Relaxed structures from a DFT study of these cases:
- the reaction Zn* + Cl* + Hacac(g) → Zn(acac)* + HCl(g) at a top Zn atom (originally bonded to 4 Cl) on δ-ZnCl2(100)
- the reaction Zn(acac)* + Cl* → Zn vacancy + ZnCl(acac)(g) at a top Zn atom (originally bonded to 4 Cl) on δ-ZnCl2(100)
- the reaction Zn* + 2 Cl* → Zn vacancy + ZnCl2(g) at a top Zn atom (originally bonded to 4 Cl) on δ-ZnCl2(100)
- the reaction Zn* + 2 Cl* + Hacac(g) → Zn vacancy + ZnCl(acac)(g) + HCl(g) at a top Zn atom (originally bonded to 4 Cl) on δ-ZnCl2(100)
- the vacancy left by removing a top Zn atom (originally bonded to 4 Cl) and 2 Cl on δ-ZnCl2(100)
- the etch reaction ZnCl2(s) + Hacac(g) → ZnCl(acac)(g) + HCl(g) of bulk ZnCl2 (Pna21)
- a top Zn atom (originally bonded to 4 Cl) carrying 1 acac (the surface has 1 Cl fewer) on δ-ZnCl2(100)

They can include metastable forms and reference structures, such as a clean host or a free molecule. Learned potentials proposed many of the starting structures, and made any amorphous part.

A slab (C5Cl47H7O2Zn24), relaxed in r2SCAN+rVV10 with the first 25 atoms held:
85
Lattice="14.2558 0 0 6.3256 12.7756 0 0 0 30" pbc="T T F"
Cl 6.195 4.799 6
Cl 2.006 2.344 6.452
Cl 12.91 4.214 7.251
Cl 17.442 6.959 7.283
Cl 15.6 10.086 7.442
Zn 5.166 5.854 7.519
Cl 10.482 6.869 7.508
Cl 8.412 10.094 7.647
Cl 7.174 0.684 7.755
Zn 14.795 3.113 7.762
Cl 14.066 0.387 8.644
Zn 17.054 8.763 8.643
Zn 15.07 12.024 8.582
Zn 12.102 5.801 8.713
Zn 9.831 8.683 8.748
Cl 10.554 0.621 8.873
Cl 4.771 3.65 9.021
Cl 8.427 3.988 9.052
Cl 6.236 7.026 9.148
Cl 18.858 10.069 9.106
Zn 7.963 11.846 9.054
Zn 6.776 2.445 9.185
Cl 13.71 7.322 9.242
Cl 11.514 10.148 9.256
Cl 3.399 0.429 9.473
Zn 18.573 12.204 9.76
Cl 15.344 3.498 9.922
Zn 3.107 2.541 10.228
Zn 7.905 5.888 10.192
Cl 11.591 4.412 10.438
Zn 13.198 9.221 10.47
Cl 16.645 7.704 10.649
Cl 14.668 11.015 10.592
Cl 9.317 7.606 10.682
Cl 7.478 10.674 10.951
Cl 6.359 1.314 11.115
Cl 18.719 12.631 11.996
Cl 7.154 5.158 12.226
Cl 14.614 5.644 12.343
Cl 5.53 8.402 12.332
Cl 9.451 2.307 12.391
Cl 3.646 3.072 12.39
Cl 10.782 11.573 12.35
Zn 12.464 4.979 12.461
Zn 17.54 8.208 12.667
Cl 13.148 8.984 12.742
Zn 8.575 11.371 12.798
Zn 7.356 1.761 13.097
Cl 10.937 6.378 13.299
Cl 1.175 0.492 13.407
Cl 16.483 10.04 13.492
Cl 12.73 3.14 13.799
Zn 18.087 11.567 13.92
Cl 13.888 12.496 14.118
Zn 2.75 1.958 14.154
Cl 8.637 9.603 14.241
Zn 10.64 2.464 14.307
Cl 17.456 6.604 14.28
Zn 6.533 8.72 14.319
Zn 7.745 4.936 14.427
Zn 11.789 11.687 14.358
Zn 15.393 5.622 14.468
Zn 12.067 7.993 14.581
Cl 6.399 3.063 14.687
Cl 10.924 0.432 15.313
Cl 5.361 10.477 15.256
Cl 4.103 0.545 15.402
Cl 15.967 3.583 15.415
O 11.966 10.028 15.412
Cl 9.582 4.106 15.528
Cl 6.903 6.782 15.511
Cl 13.901 6.875 15.654
O 10.738 7.617 15.981
C 12.086 10.099 16.723
H 13.826 11.306 16.835
H 12.329 12.211 17
C 10.809 8.023 17.171
C 12.824 11.274 17.271
C 11.565 9.151 17.575
H 10.191 6.191 18.046
H 8.954 7.432 17.982
C 10.015 7.259 18.182
H 12.902 11.228 18.354
H 11.68 9.325 18.635
H 10.237 7.555 19.204

A slab (C5Cl47H7O2Zn24), relaxed in r2SCAN+rVV10 with the first 25 atoms held:
85
Lattice="14.2558 0 0 6.3256 12.7756 0 0 0 30" pbc="T T F"
Cl 6.195 4.799 6
Cl 2.006 2.344 6.452
Cl 12.91 4.214 7.251
Cl 17.442 6.959 7.283
Cl 15.6 10.086 7.442
Zn 5.166 5.854 7.519
Cl 10.482 6.869 7.508
Cl 8.412 10.094 7.647
Cl 7.174 0.684 7.755
Zn 14.795 3.113 7.762
Cl 14.066 0.387 8.644
Zn 17.054 8.763 8.643
Zn 15.07 12.024 8.582
Zn 12.102 5.801 8.713
Zn 9.831 8.683 8.748
Cl 10.554 0.621 8.873
Cl 4.771 3.65 9.021
Cl 8.427 3.988 9.052
Cl 6.236 7.026 9.148
Cl 18.858 10.069 9.106
Zn 7.963 11.846 9.054
Zn 6.776 2.445 9.185
Cl 13.71 7.322 9.242
Cl 11.514 10.148 9.256
Cl 3.399 0.429 9.473
Zn 18.576 12.204 9.756
Cl 15.342 3.511 9.916
Zn 7.89 5.879 10.201
Zn 3.108 2.539 10.268
Zn 13.255 9.261 10.377
Cl 11.522 4.462 10.46
Cl 16.639 7.692 10.641
Cl 14.702 11.034 10.604
Cl 9.333 7.575 10.683
Cl 7.577 10.656 10.968
Cl 6.302 1.285 11.089
Cl 18.656 12.587 11.998
Cl 7.122 5.094 12.207
Cl 5.556 8.385 12.304
Cl 9.385 2.18 12.382
Cl 3.578 3.143 12.408
Cl 14.542 5.697 12.351
Cl 10.822 11.643 12.432
Zn 12.42 4.958 12.478
Cl 13.135 8.863 12.637
Zn 17.578 8.154 12.65
Zn 8.602 11.425 12.876
Zn 7.287 1.587 13.094
Cl 1.141 0.564 13.184
Cl 10.925 6.405 13.386
Cl 16.494 9.956 13.508
Cl 12.664 3.102 13.758
Zn 12.374 10.734 13.775
Zn 18.085 11.509 13.931
Cl 13.965 12.305 14.077
Zn 2.668 1.988 14.187
Cl 17.466 6.54 14.249
Zn 10.586 2.376 14.282
Zn 6.562 8.682 14.294
Cl 8.651 9.601 14.262
Zn 7.679 4.809 14.409
Zn 15.398 5.581 14.441
Cl 6.385 2.917 14.68
Zn 11.956 7.577 15.013
Cl 5.372 10.423 15.247
Cl 10.93 0.375 15.324
Cl 15.773 3.59 15.416
O 11.995 9.581 15.352
Cl 3.824 0.675 15.482
Cl 9.551 4.035 15.491
Cl 6.901 6.717 15.459
Cl 13.982 6.84 15.763
H 12.101 12.099 16.278
O 10.616 7.284 16.39
C 11.79 10.01 16.59
H 13.51 11.208 16.842
C 12.426 11.301 16.95
C 10.409 8.067 17.356
C 11.046 9.322 17.522
H 8.412 7.783 17.957
H 12.187 11.593 17.969
C 9.41 7.616 18.373
H 9.511 6.544 18.538
H 10.901 9.819 18.47
H 9.489 8.163 19.31

A slab (C5Cl47H7O2Zn24), relaxed in r2SCAN+rVV10 with the first 25 atoms held:
85
Lattice="14.2558 0 0 6.3256 12.7756 0 0 0 30" pbc="T T F"
Cl 6.195 4.799 6
Cl 2.006 2.344 6.452
Cl 12.91 4.214 7.251
Cl 17.442 6.959 7.283
Cl 15.6 10.086 7.442
Zn 5.166 5.854 7.519
Cl 10.482 6.869 7.508
Cl 8.412 10.094 7.647
Cl 7.174 0.684 7.755
Zn 14.795 3.113 7.762
Cl 14.066 0.387 8.644
Zn 17.054 8.763 8.643
Zn 15.07 12.024 8.582
Zn 12.102 5.801 8.713
Zn 9.831 8.683 8.748
Cl 10.554 0.621 8.873
Cl 4.771 3.65 9.021
Cl 8.427 3.988 9.052
Cl 6.236 7.026 9.148
Cl 18.858 10.069 9.106
Zn 7.963 11.846 9.054
Zn 6.776 2.445 9.185
Cl 13.71 7.322 9.242
Cl 11.514 10.148 9.256
Cl 3.399 0.429 9.473
Zn 18.571 12.205 9.764
Cl 15.338 3.495 9.917
Zn 3.112 2.541 10.244
Zn 7.893 5.88 10.195
Zn 13.255 9.266 10.384
Cl 11.517 4.474 10.474
Cl 16.625 7.698 10.637
Cl 14.693 11.066 10.588
Cl 9.348 7.563 10.684
Cl 7.613 10.63 10.952
Cl 6.282 1.284 11.095
Cl 18.707 12.617 12.003
Cl 7.058 5.137 12.187
Cl 14.568 5.623 12.334
Cl 5.51 8.452 12.306
Cl 9.362 2.232 12.381
Cl 3.608 3.173 12.382
Zn 12.417 4.97 12.488
Zn 17.53 8.231 12.639
Cl 13.473 8.957 12.634
Cl 10.92 11.417 12.708
Zn 8.673 11.397 12.814
Cl 1.207 0.551 13.148
Zn 7.286 1.57 13.107
Cl 10.99 6.473 13.44
Cl 16.491 10.051 13.487
Cl 12.632 3.145 13.816
Zn 18.071 11.588 13.949
Zn 2.695 1.997 14.108
Cl 13.882 12.35 14.122
Cl 17.456 6.604 14.24
Zn 10.534 2.433 14.293
Zn 12.403 7.99 14.345
Zn 6.435 8.726 14.333
Cl 8.511 9.637 14.293
Zn 7.571 4.847 14.39
Zn 15.422 5.592 14.427
Cl 6.329 2.943 14.659
Zn 11.811 11.604 14.859
Cl 10.898 0.444 15.337
Cl 5.274 10.455 15.321
Cl 15.856 3.584 15.395
O 11.657 9.47 15.404
Cl 3.87 0.654 15.46
Cl 9.484 4.131 15.455
Cl 6.806 6.74 15.466
Cl 13.946 6.872 15.658
H 9.783 7.626 15.805
C 11.052 9.174 16.538
H 11.238 7.049 16.616
C 10.453 7.812 16.646
O 12.283 11.813 16.747
H 9.9 7.689 17.574
C 10.989 10.036 17.61
C 11.674 11.269 17.706
H 10.46 9.687 18.486
H 4.696 0.078 18.927
C 11.701 12.001 19.011
H 12.699 12.404 19.178
H 11.392 11.383 19.851

A slab (C5Cl47H7O2Zn24), relaxed in r2SCAN+rVV10 with the first 25 atoms held:
85
Lattice="14.2558 0 0 6.3256 12.7756 0 0 0 30" pbc="T T F"
Cl 6.195 4.799 6
Cl 2.006 2.344 6.452
Cl 12.91 4.214 7.251
Cl 17.442 6.959 7.283
Cl 15.6 10.086 7.442
Zn 5.166 5.854 7.519
Cl 10.482 6.869 7.508
Cl 8.412 10.094 7.647
Cl 7.174 0.684 7.755
Zn 14.795 3.113 7.762
Cl 14.066 0.387 8.644
Zn 17.054 8.763 8.643
Zn 15.07 12.024 8.582
Zn 12.102 5.801 8.713
Zn 9.831 8.683 8.748
Cl 10.554 0.621 8.873
Cl 4.771 3.65 9.021
Cl 8.427 3.988 9.052
Cl 6.236 7.026 9.148
Cl 18.858 10.069 9.106
Zn 7.963 11.846 9.054
Zn 6.776 2.445 9.185
Cl 13.71 7.322 9.242
Cl 11.514 10.148 9.256
Cl 3.399 0.429 9.473
Zn 18.567 12.201 9.759
Cl 15.329 3.532 9.91
Zn 3.088 2.541 10.204
Zn 7.938 5.912 10.161
Cl 11.497 4.412 10.412
Zn 13.213 9.224 10.455
Cl 16.666 7.647 10.614
Cl 14.704 10.998 10.595
Cl 9.372 7.598 10.696
Cl 7.544 10.74 11.001
Cl 6.296 1.311 11.109
Cl 18.704 12.48 12.015
Cl 7.246 5.163 12.191
Cl 14.469 5.742 12.303
Cl 5.608 8.402 12.289
Cl 9.357 2.023 12.371
Cl 3.444 3.052 12.407
Zn 12.417 4.809 12.431
Zn 17.637 8.129 12.598
Cl 12.88 9.162 12.704
Cl 10.632 12.099 12.827
Zn 8.499 11.432 12.927
Zn 7.245 1.634 13.154
Cl 10.981 6.202 13.489
Cl 16.483 9.855 13.506
Cl 12.665 2.914 13.628
Cl 0.979 0.397 13.777
Zn 18.083 11.392 13.941
Cl 3.376 6.369 14.049
Zn 2.414 2.111 14.193
Zn 10.596 2.223 14.239
Cl 8.673 9.532 14.166
Zn 15.498 5.671 14.33
Zn 6.599 8.635 14.302
Zn 7.779 4.861 14.394
Zn 12.435 7.704 14.401
Cl 13.55 12.589 14.529
Cl 6.292 3.146 14.563
Zn 11.319 12.421 15.002
Cl 10.917 0.252 15.321
Cl 5.356 10.314 15.285
Cl 15.526 3.69 15.393
Cl 9.537 3.839 15.487
Cl 7.047 6.725 15.508
Cl 14.277 7.084 15.6
O 11.501 8.656 15.73
Cl 3.842 1.45 15.813
H 10.358 6.315 16.312
O 11.014 11.125 16.314
C 10.81 8.346 16.752
H 8.561 12.049 17.149
C 10.72 6.908 17.153
C 10.187 10.686 17.176
H 11.723 6.541 17.39
C 10.128 9.324 17.485
C 9.271 11.643 17.875
H 10.068 6.75 18.009
H 9.49 9.004 18.296
H 9.835 12.489 18.268
H 8.715 11.161 18.676

A molecule (C5ClH7O2Zn), relaxed in r2SCAN+rVV10:
16
C5ClH7O2Zn
Zn 1.524 1.008 -1.763
Cl 2.781 1.838 -3.215
O -0.224 1.499 -1.192
C -0.853 0.868 -0.274
C -2.217 1.402 0.036
C -0.367 -0.242 0.427
C 0.881 -0.848 0.244
C 1.258 -2.037 1.074
O 1.771 -0.476 -0.596
H -2.825 1.369 -0.87
H -2.133 2.453 0.318
H -2.715 0.849 0.828
H -1.015 -0.67 1.178
H 1.467 -2.88 0.412
H 0.484 -2.315 1.784
H 2.185 -1.819 1.608
